Relaxed structures from a DFT study of an O vacancy in a stack of monoclinic HfO2(010) between W(110) electrodes

They can include metastable forms and reference structures, such as a clean host or a free molecule. Learned potentials proposed many of the starting structures, and made any amorphous part.

A periodic cell (Hf56O111W75), relaxed in r2SCAN:
242
Lattice="10.59 0 0 -1.6816 10.0883 0 0.0803 -0.7164 30.0287" pbc="T T T"
W 5.475 2.242 0.036
W 0.417 3.365 0.009
W 8.613 5.531 0.021
W 6.136 7.523 0.018
W 3.097 4.232 0.059
W 3.368 6.927 0.132
W 6.827 1.126 2.13
W 4.099 0.451 2.183
W 9.525 1.781 2.169
W 1.649 2.467 2.197
W 4.36 3.137 2.215
W 7.079 3.824 2.18
W 9.812 4.478 2.193
W 1.908 5.156 2.243
W 4.646 5.819 2.236
W 7.352 6.498 2.189
W -0.526 7.175 2.202
W 2.171 7.859 2.221
W 4.901 8.541 2.191
W 7.63 9.188 2.167
W -0.279 9.868 2.183
W 8.063 0.116 4.398
W 0.179 0.791 4.423
W 2.882 1.464 4.441
W 5.602 2.133 4.408
W 8.313 2.804 4.404
W 0.427 3.476 4.445
W 5.861 4.823 4.425
W 8.573 5.494 4.437
W 6.13 7.518 4.41
W 8.833 8.182 4.425
W 0.931 8.873 4.435
W 3.659 9.535 4.414
W 3.135 4.149 4.465
W 0.687 6.177 4.453
W 3.403 6.848 4.453
W 6.819 1.131 6.61
W 9.557 1.781 6.636
W 4.651 5.849 6.645
W 4.921 8.547 6.629
W 7.591 9.178 6.644
W 4.111 0.466 6.65
W 1.647 2.478 6.748
W 4.369 3.158 6.682
W 7.093 3.821 6.658
W -0.759 4.506 6.695
W 1.891 5.142 6.7
W 7.372 6.498 6.67
W -0.55 7.159 6.7
W 2.169 7.856 6.665
W -0.282 9.861 6.676
W 8.343 2.849 8.704
W 3.333 6.879 8.717
W 3.204 4.217 8.844
W 3.663 9.555 8.787
W 8.041 0.153 8.901
W 0.036 0.733 8.854
W 2.951 1.489 8.913
W 5.635 2.116 8.886
W 5.904 4.857 8.869
W 6.091 7.508 8.855
W 0.851 8.906 8.876
W 8.564 5.457 9.038
W 0.624 6.209 8.982
W 8.797 8.166 8.954
W 0.473 3.477 9.106
O 2.304 3.033 10.297
O 2.59 0.124 10.608
O 0.078 1.858 10.554
O 4.516 4.774 10.556
O 5.55 7.523 10.845
O 3.608 9.522 10.811
O 7.937 0.06 10.869
O 5.887 2.365 11.003
Hf 7.296 8.512 11.436
Hf 7.821 3.467 11.524
Hf 3.969 2.943 11.588
Hf 1.956 8.659 11.563
Hf 0.144 5.731 11.935
Hf 0.992 0.752 11.958
Hf 5.434 5.92 12.03
Hf 6.348 0.565 12.1
O 1.835 6.857 12.505
O 2.662 1.785 12.672
O 7.938 1.855 12.72
O 7.159 6.866 12.684
O 9.223 4.423 12.776
O 8.508 9.516 12.881
O 4.001 4.424 13.042
O 6.606 4.412 12.992
O 1.235 4.513 13.127
O 0.568 9.383 13.09
O 3.172 9.499 13.191
O 5.158 1.938 13.299
O -0.789 6.88 13.325
O 5.847 9.414 13.27
O 4.433 6.898 13.448
O 0.084 1.814 13.455
Hf 8.95 0.741 14.137
Hf 2.712 5.786 14.076
Hf 8.109 5.779 14.075
Hf 3.581 0.738 14.194
Hf -0.751 8.552 14.545
Hf 0.105 3.517 14.558
Hf 5.35 3.569 14.613
Hf 4.515 8.575 14.654
O 8.939 2.49 15.211
O 2.744 7.512 15.232
O 8.109 7.515 15.191
O 3.656 2.485 15.28
O 6.807 4.915 15.543
O 2.327 -0.134 15.62
O 10.303 -0.135 15.634
O 1.527 4.915 15.624
O 9.466 4.93 15.607
O 4.982 -0.112 15.737
O 7.662 -0.103 15.677
O 4.154 4.939 15.681
O 0.995 2.483 16.049
O 6.296 2.458 16.009
O 0.138 7.513 16.035
O 5.455 7.515 16.076
Hf 8.021 3.531 16.699
Hf 7.201 8.573 16.717
Hf 2.723 3.544 16.752
Hf 1.877 8.571 16.754
Hf 0.144 5.781 17.15
Hf 0.98 0.749 17.17
Hf 6.29 0.747 17.186
Hf 5.432 5.796 17.179
O 2.711 1.79 17.824
O 8.02 1.813 17.813
O 1.872 6.84 17.835
O 7.191 6.83 17.806
O 4.001 4.417 18.208
O 6.649 4.391 18.23
O 9.305 4.412 18.158
O 3.171 9.44 18.223
O 8.473 9.452 18.173
O 1.357 4.405 18.286
O 0.519 9.444 18.277
O 5.829 9.44 18.275
O 0.08 1.807 18.65
O 5.365 1.812 18.645
O -0.744 6.833 18.648
O 4.526 6.846 18.652
Hf 3.636 0.761 19.336
Hf 8.93 0.758 19.314
Hf 2.786 5.8 19.34
Hf 8.092 5.783 19.306
Hf 0.073 3.54 19.77
Hf 5.367 3.551 19.753
Hf -0.739 8.559 19.765
Hf 4.547 8.592 19.765
O 3.622 2.512 20.397
O 8.913 2.507 20.38
O 8.115 7.513 20.396
O 2.818 7.522 20.451
O 6.795 4.935 20.737
O 2.368 -0.139 20.8
O 7.651 -0.113 20.762
O 1.502 4.946 20.806
O 5.004 -0.108 20.869
O 10.3 -0.121 20.853
O 4.149 4.929 20.896
O 9.445 4.927 20.9
O 0.977 2.493 21.237
O 6.281 2.486 21.208
O 5.482 7.509 21.206
O 0.176 7.519 21.255
Hf 2.712 3.566 21.932
Hf 7.988 3.561 21.893
Hf 1.903 8.564 21.94
Hf 7.192 8.571 21.877
Hf 1.009 0.754 22.333
Hf 6.258 0.791 22.352
Hf 0.164 5.799 22.406
Hf 5.388 5.827 22.388
O 2.746 1.806 22.935
O 8.026 1.801 22.949
O 1.865 6.877 23.119
O 7.156 6.879 23.068
O 6.603 4.395 23.34
O 5.821 9.393 23.315
O 3.938 4.447 23.44
O 9.288 4.386 23.444
O 8.512 9.388 23.376
O 3.193 9.468 23.374
O 1.343 4.367 23.482
O 0.559 9.48 23.509
O 0.132 1.764 23.829
O 5.357 1.888 23.838
O -0.741 6.893 23.836
O 4.461 6.882 23.837
Hf 8.91 0.685 24.371
Hf 8.096 5.762 24.448
Hf 3.639 0.824 24.483
Hf 2.709 5.742 24.651
Hf 4.562 8.646 24.884
Hf 0.023 3.477 25.029
Hf 5.278 3.653 24.994
Hf -0.688 8.663 24.996
O 7.402 0.126 25.63
O 9.046 2.212 25.648
O 3.54 2.535 25.655
O 6.731 4.996 25.723
O 4.976 -0.047 25.882
O 1.14 5.11 25.922
O 8.612 7.191 25.892
O 3.06 7.439 25.987
O 10.107 -0.396 26.097
O 2.401 0.151 26.056
O 4.082 5.056 26.078
O 9.248 4.633 26.231
O 5.816 7.596 26.321
O 0.482 7.77 26.43
O 0.774 2.328 26.563
O 6.124 2.674 26.574
Hf -0.198 6.064 27.219
Hf 1.988 8.985 27.201
Hf 6.419 0.749 27.337
Hf 9.853 1.212 27.425
Hf 2.59 2.222 27.426
Hf 7.497 4.056 27.358
Hf 4.467 6.547 27.44
Hf 7.493 8.061 27.362
O 8.224 -0.302 27.927
O 8.116 2.122 27.923
O 3.993 8.832 27.902
O 4.167 0.926 28.133
O 6.004 5.295 28.232
O 8.5 6.186 28.231
O 1.678 3.727 28.635
W 8.172 -0.627 29.941
W 0.389 0.01 29.942
W 8.378 2.208 29.938
W 0.854 5.369 29.932
W 3.769 8.745 29.899
W 3.006 0.665 29.958
W 5.781 4.157 29.994
W 8.999 7.45 29.976
W 1.066 8.043 29.977
